Relaxed structures from a DFT study of S on N's site at the prismatic stacking fault on (11-20) in AlN (P63mc)

They can include metastable forms and reference structures, such as a clean host or a free molecule. Learned potentials proposed many of the starting structures, and made any amorphous part.

A guest at one site (Al120N119S, charge +1), relaxed in r2SCAN:
240
Lattice="9.9579 0 0 0 10.7633 0 -2.4895 0 23.4933" pbc="T T T"
Al 0 0.896 0.718
S 3.126 0.9 0.718
Al 5.382 0.896 0.718
N 8.03 0.897 0.718
N 0.595 4.481 0.718
Al 2.491 4.482 0.718
N 5.561 4.474 0.718
Al 7.463 4.491 0.718
Al 0.002 6.278 0.718
N 3.079 6.272 0.718
Al 4.982 6.273 0.718
N 8.06 6.281 0.718
Al 2.386 9.583 0.718
N 0.539 9.832 0.718
N 5.635 9.823 0.718
Al 7.528 9.815 0.718
N 0.539 1.806 2.302
N 5.636 1.811 2.31
Al 7.528 1.817 2.319
Al -0.015 3.622 2.283
N 3.082 3.63 2.31
Al 4.994 3.591 2.288
N 8.062 3.612 2.278
Al 2.496 7.129 2.302
N 0.596 7.163 2.279
N 5.57 7.163 2.275
Al 7.468 7.162 2.282
Al -0.015 8.947 2.306
N 3.082 8.923 2.295
Al 4.994 8.957 2.277
N 8.062 8.955 2.294
Al 2.385 1.933 2.526
Al 4.995 0.901 3.846
N 0.598 4.486 3.838
N 5.573 4.484 3.838
Al 7.469 4.492 3.846
Al 0 6.279 3.845
Al 4.991 6.279 3.844
N 8.062 6.281 3.835
N 0.597 9.863 3.831
Al 2.494 9.862 3.845
N 5.562 9.866 3.825
Al 7.464 9.861 3.843
Al -0.014 0.881 3.87
N 3.084 0.904 3.886
N 8.063 0.889 3.853
Al 2.496 4.519 3.876
N 3.092 6.286 3.857
N 0.6 1.792 5.397
N 5.574 1.792 5.395
Al 7.471 1.798 5.406
Al 0.005 3.587 5.399
N 3.085 3.59 5.401
Al 4.988 3.587 5.399
N 8.065 3.589 5.387
N 0.597 7.175 5.389
Al 2.496 7.188 5.406
N 5.577 7.177 5.389
Al 7.475 7.18 5.395
Al 0.006 8.966 5.398
N 3.086 8.978 5.393
Al 4.985 8.968 5.395
N 8.064 8.974 5.388
Al 2.498 1.798 5.451
N 8.066 0.905 6.945
N 0.599 4.479 6.941
N 5.578 4.48 6.941
Al 7.476 4.497 6.944
Al 0.006 6.27 6.945
N 3.089 6.29 6.944
Al 4.987 6.271 6.944
N 8.067 6.287 6.939
N 0.598 9.861 6.94
N 5.578 9.86 6.938
Al 7.475 9.877 6.945
Al 0.004 0.887 6.953
N 3.092 0.901 6.968
Al 4.99 0.887 6.953
Al 2.496 4.501 6.955
Al 2.497 9.877 6.952
N 0.609 1.789 8.492
Al 2.499 1.82 8.517
N 5.589 1.789 8.493
Al 7.479 1.819 8.504
Al 0.009 3.568 8.501
N 3.099 3.598 8.494
Al 4.99 3.568 8.502
N 8.077 3.598 8.488
N 0.609 7.169 8.488
Al 2.5 7.2 8.504
N 5.588 7.169 8.488
Al 7.479 7.199 8.499
Al 0.01 8.948 8.5
Al 4.99 8.948 8.5
N 3.099 8.978 8.492
N 8.077 8.979 8.488
Al 0.018 0.894 10.017
Al 4.999 0.896 10.019
N 3.104 0.961 10.022
N 8.082 0.96 10.014
N 0.613 4.425 10.013
N 5.593 4.425 10.014
Al 2.508 4.492 10.019
Al 7.487 4.491 10.015
Al 0.019 6.278 10.015
N 3.103 6.344 10.015
Al 4.998 6.278 10.016
N 8.082 6.343 10.013
N 0.614 9.805 10.013
N 5.592 9.806 10.013
Al 2.509 9.87 10.019
Al 7.487 9.87 10.015
Al 2.509 0.893 11.82
Al 7.488 0.894 11.816
N 0.614 0.959 11.813
N 5.594 0.959 11.816
N 3.104 4.425 11.816
N 8.082 4.424 11.814
Al 0.019 4.49 11.815
Al 4.999 4.49 11.817
N 0.614 6.343 11.814
Al 2.509 6.278 11.818
N 5.593 6.344 11.815
Al 7.488 6.278 11.816
N 3.103 9.803 11.817
N 8.082 9.804 11.814
Al 0.02 9.869 11.816
Al 4.999 9.87 11.817
Al 0.012 1.818 13.326
N 3.101 1.788 13.339
Al 4.992 1.818 13.331
N 8.079 1.788 13.337
N 0.611 3.597 13.336
Al 2.502 3.567 13.331
N 5.59 3.597 13.339
Al 7.481 3.567 13.33
Al 0.012 7.199 13.33
N 3.101 7.169 13.341
Al 4.991 7.199 13.332
N 8.079 7.169 13.339
Al 2.502 8.947 13.333
Al 7.481 8.948 13.331
N 0.611 8.978 13.338
N 5.59 8.978 13.34
N 0.603 0.904 14.877
Al 2.5 0.888 14.884
N 5.581 0.905 14.885
Al 7.478 0.887 14.882
Al 0.01 4.497 14.882
N 3.092 4.48 14.886
Al 4.989 4.497 14.886
N 8.07 4.479 14.885
N 0.602 6.287 14.884
Al 2.5 6.27 14.886
N 5.581 6.287 14.887
Al 7.478 6.27 14.885
Al 0.01 9.878 14.883
N 3.092 9.861 14.888
Al 4.989 9.878 14.886
N 8.071 9.861 14.886
Al 0.01 1.799 16.416
N 3.092 1.794 16.433
Al 4.99 1.799 16.429
N 8.069 1.794 16.432
N 0.601 3.591 16.431
Al 2.501 3.587 16.431
N 5.58 3.591 16.437
Al 7.478 3.587 16.43
Al 0.01 7.18 16.429
N 3.091 7.175 16.437
Al 4.99 7.179 16.433
N 8.069 7.175 16.437
N 0.601 8.971 16.433
Al 2.501 8.967 16.433
N 5.58 8.972 16.437
Al 7.478 8.967 16.431
N 0.603 0.894 17.962
Al 2.502 0.895 17.975
N 5.577 0.898 17.985
Al 7.474 0.895 17.973
N -1.891 4.486 17.988
Al 0.008 4.492 17.972
N 3.089 4.487 17.989
Al 4.988 4.488 17.982
N 0.599 6.282 17.986
Al 2.499 6.28 17.983
N 5.578 6.28 17.991
Al 7.476 6.279 17.982
N -1.891 9.868 17.989
Al 0.008 9.867 17.975
N 3.089 9.866 17.992
Al 4.987 9.868 17.982
N -1.89 1.794 19.533
Al 0.009 1.796 19.478
N 3.084 1.795 19.535
Al 4.981 1.796 19.523
N 0.596 3.588 19.53
Al 2.498 3.589 19.53
N 5.575 3.587 19.543
Al 7.473 3.588 19.53
N -1.893 7.177 19.542
Al 0.007 7.185 19.523
N 3.088 7.179 19.542
Al 4.986 7.178 19.534
N 0.596 8.975 19.538
Al 2.495 8.97 19.535
N 5.575 8.971 19.542
Al 7.474 8.968 19.531
N 0.595 0.903 21.043
Al 2.506 0.901 21.083
N 5.573 0.887 21.077
Al 7.454 0.882 21.059
N -1.891 4.487 21.09
Al 0.007 4.518 21.053
N 3.083 4.485 21.091
Al 4.98 4.491 21.083
N 0.603 6.285 21.073
Al 2.501 6.28 21.085
N 5.572 6.279 21.094
Al 7.469 6.279 21.084
N -1.892 9.864 21.098
Al 0.005 9.861 21.084
N 3.073 9.866 21.104
Al 4.974 9.86 21.086
Al -0.104 1.932 22.403
N -1.95 1.806 22.628
N 3.146 1.811 22.62
Al 5.039 1.816 22.61
N 0.592 3.63 22.619
Al 2.504 3.592 22.641
Al 7.453 3.622 22.646
Al 0.006 7.129 22.627
Al 4.978 7.162 22.647
N 0.593 8.922 22.634
Al 7.454 8.947 22.623
N 5.573 8.955 22.636
N 5.572 3.612 22.652
N -1.893 7.163 22.651
N 3.081 7.163 22.654
Al 2.504 8.957 22.653

A guest at one site (Al120N119S, charge +1), relaxed in r2SCAN:
240
Lattice="9.9579 0 0 0 10.7633 0 -2.4895 0 23.4933" pbc="T T T"
N 3.083 0.85 0.742
Al 4.994 0.885 0.724
N 8.063 0.882 0.741
N 0.54 4.497 0.748
Al -0.015 6.313 0.73
Al 4.994 6.282 0.736
N 8.062 6.303 0.725
Al 2.496 9.82 0.749
N 0.597 9.854 0.725
N 5.571 9.854 0.722
Al 7.468 9.853 0.729
Al -0.014 0.875 0.753
N 5.636 4.502 0.756
Al 7.528 4.507 0.766
N 3.082 6.321 0.757
Al 2.386 4.623 0.973
N 0.598 1.791 2.279
Al 2.495 1.789 2.292
N 5.563 1.794 2.272
Al 7.464 1.788 2.29
Al -0.014 3.573 2.317
N 3.085 3.594 2.334
Al 4.996 3.592 2.293
N 8.063 3.579 2.3
N 0.599 7.178 2.286
Al 2.497 7.21 2.323
N 5.573 7.176 2.286
Al 7.47 7.182 2.293
Al 0.001 8.97 2.292
N 3.093 8.976 2.304
Al 4.991 8.971 2.291
N 8.062 8.971 2.283
Al 0.006 0.895 3.846
N 3.086 0.904 3.839
Al 4.985 0.897 3.842
N 8.064 0.899 3.834
N 0.6 4.484 3.842
N 5.574 4.485 3.841
Al 0.005 6.279 3.846
N 3.085 6.279 3.846
Al 4.988 6.279 3.847
N 8.065 6.278 3.833
N 0.597 9.868 3.834
N 5.578 9.87 3.834
Al 7.476 9.87 3.843
Al 2.499 4.487 3.898
Al 7.471 4.488 3.853
Al 2.497 9.877 3.853
N 0.599 1.794 5.388
Al 2.499 1.797 5.401
N 5.578 1.793 5.387
Al 7.477 1.797 5.394
Al 0.006 3.585 5.403
N 3.093 3.587 5.416
Al 4.992 3.585 5.402
N 8.067 3.591 5.393
N 0.599 7.175 5.389
Al 2.498 7.184 5.404
N 5.579 7.176 5.389
Al 7.478 7.181 5.394
Al 0.008 8.968 5.394
N 3.089 8.975 5.392
Al 4.99 8.97 5.394
N 8.068 8.973 5.387
Al 0.009 0.887 6.942
N 3.091 0.904 6.942
Al 4.989 0.887 6.942
N 8.069 0.905 6.939
N 0.601 4.48 6.943
N 5.581 4.48 6.943
Al 7.478 4.498 6.946
Al 0.009 6.271 6.943
N 3.091 6.288 6.944
Al 4.989 6.271 6.943
N 8.069 6.288 6.938
N 0.601 9.861 6.938
Al 2.499 9.879 6.945
N 5.581 9.861 6.939
Al 7.478 9.878 6.941
Al 2.498 4.498 6.959
N 0.611 1.788 8.486
Al 2.502 1.817 8.499
N 5.589 1.787 8.486
Al 7.48 1.817 8.496
Al 0.011 3.566 8.498
N 3.101 3.596 8.496
Al 4.992 3.567 8.499
N 8.079 3.597 8.488
N 0.611 7.17 8.486
Al 2.502 7.201 8.5
N 5.59 7.17 8.487
Al 7.48 7.2 8.496
Al 0.012 8.949 8.496
Al 4.991 8.949 8.496
N 3.1 8.979 8.489
N 8.079 8.979 8.486
Al 0.02 0.895 10.011
Al 4.999 0.895 10.012
N 3.104 0.96 10.013
N 8.083 0.96 10.011
N 0.615 4.425 10.01
N 5.594 4.425 10.012
Al 2.509 4.49 10.016
Al 7.488 4.49 10.012
Al 0.02 6.279 10.01
N 3.104 6.344 10.013
Al 4.999 6.278 10.012
N 8.083 6.343 10.01
N 0.614 9.805 10.01
N 5.593 9.806 10.011
Al 2.51 9.871 10.013
Al 7.488 9.871 10.011
Al 2.51 0.895 11.813
Al 7.488 0.895 11.811
N 0.615 0.96 11.811
N 5.593 0.961 11.813
N 3.105 4.426 11.814
N 8.083 4.425 11.811
Al 0.019 4.49 11.808
Al 4.999 4.49 11.812
N 0.614 6.343 11.81
Al 2.51 6.279 11.813
N 5.593 6.344 11.813
Al 7.488 6.278 11.811
N 3.104 9.805 11.813
N 8.083 9.805 11.812
Al 0.02 9.871 11.811
Al 4.999 9.871 11.812
Al 0.012 1.817 13.324
N 3.1 1.787 13.338
Al 4.991 1.817 13.327
N 8.079 1.787 13.336
N 0.611 3.596 13.328
Al 2.502 3.567 13.325
N 5.59 3.597 13.335
Al 7.48 3.566 13.324
Al 0.012 7.201 13.324
N 3.1 7.17 13.337
Al 4.991 7.2 13.328
N 8.079 7.17 13.336
Al 2.502 8.949 13.328
Al 7.48 8.949 13.327
N 0.611 8.979 13.335
N 5.589 8.979 13.338
N 0.601 0.904 14.881
Al 2.499 0.887 14.882
N 5.58 0.905 14.885
Al 7.477 0.887 14.881
Al 0.009 4.498 14.865
N 3.092 4.48 14.881
Al 4.988 4.497 14.878
N 8.069 4.48 14.88
N 0.601 6.288 14.879
Al 2.5 6.271 14.881
N 5.58 6.288 14.885
Al 7.477 6.271 14.88
Al 0.009 9.878 14.878
N 3.091 9.861 14.885
Al 4.988 9.878 14.883
N 8.069 9.861 14.885
Al 0.009 1.797 16.422
N 3.089 1.792 16.437
Al 4.988 1.797 16.429
N 8.067 1.793 16.435
N 0.603 3.586 16.407
Al 2.502 3.584 16.422
N 5.577 3.591 16.43
Al 7.475 3.585 16.42
Al 0.009 7.184 16.419
N 3.089 7.176 16.435
Al 4.988 7.18 16.43
N 8.068 7.175 16.434
N 0.6 8.975 16.431
Al 2.5 8.97 16.43
N 5.578 8.973 16.437
Al 7.477 8.968 16.429
Al 0.009 4.487 17.925
N 0.597 0.904 17.985
Al 2.495 0.897 17.982
N 5.575 0.899 17.99
Al 7.474 0.895 17.978
N -1.889 4.484 17.981
N 3.085 4.485 17.983
Al 4.982 4.487 17.97
N 0.596 6.279 17.977
Al 2.499 6.279 17.977
N 5.576 6.278 17.99
Al 7.474 6.279 17.977
N -1.892 9.868 17.989
Al 0.007 9.877 17.97
N 3.088 9.87 17.989
Al 4.986 9.87 17.981
N -1.892 1.791 19.545
Al 0.005 1.789 19.531
Al 4.975 1.788 19.533
N 0.595 3.594 19.49
Al 2.506 3.592 19.531
N 5.574 3.579 19.523
Al 7.454 3.573 19.507
N -1.891 7.178 19.537
Al 0.007 7.21 19.5
N 3.084 7.176 19.538
Al 4.98 7.182 19.53
N 0.603 8.976 19.519
Al 2.502 8.97 19.532
N 5.573 8.971 19.541
Al 7.469 8.97 19.531
N 3.073 1.794 19.551
Al -0.104 4.623 20.85
N 0.593 0.85 21.081
Al 2.505 0.885 21.1
N 5.573 0.882 21.083
Al 7.454 0.874 21.07
N -1.95 4.497 21.075
N 3.147 4.502 21.067
Al 5.039 4.507 21.057
N 0.593 6.32 21.066
Al 2.505 6.282 21.088
N 5.573 6.303 21.099
Al 7.454 6.313 21.093
Al 0.007 9.82 21.074
N -1.893 9.854 21.098
N 3.081 9.854 21.101
Al 4.979 9.853 21.094
Al -0.103 1.511 22.658
Al 5.039 1.743 22.658
N -1.95 1.76 22.658
N 3.146 1.75 22.658
S 0.637 3.591 22.658
Al 2.893 3.587 22.658
N 5.541 3.588 22.658
Al 7.469 3.587 22.658
N -1.894 7.172 22.658
Al 0.003 7.173 22.658
N 3.072 7.164 22.658
Al 4.974 7.181 22.658
N 0.59 8.963 22.658
Al 2.493 8.964 22.658
N 5.571 8.972 22.658
Al 7.471 8.969 22.658
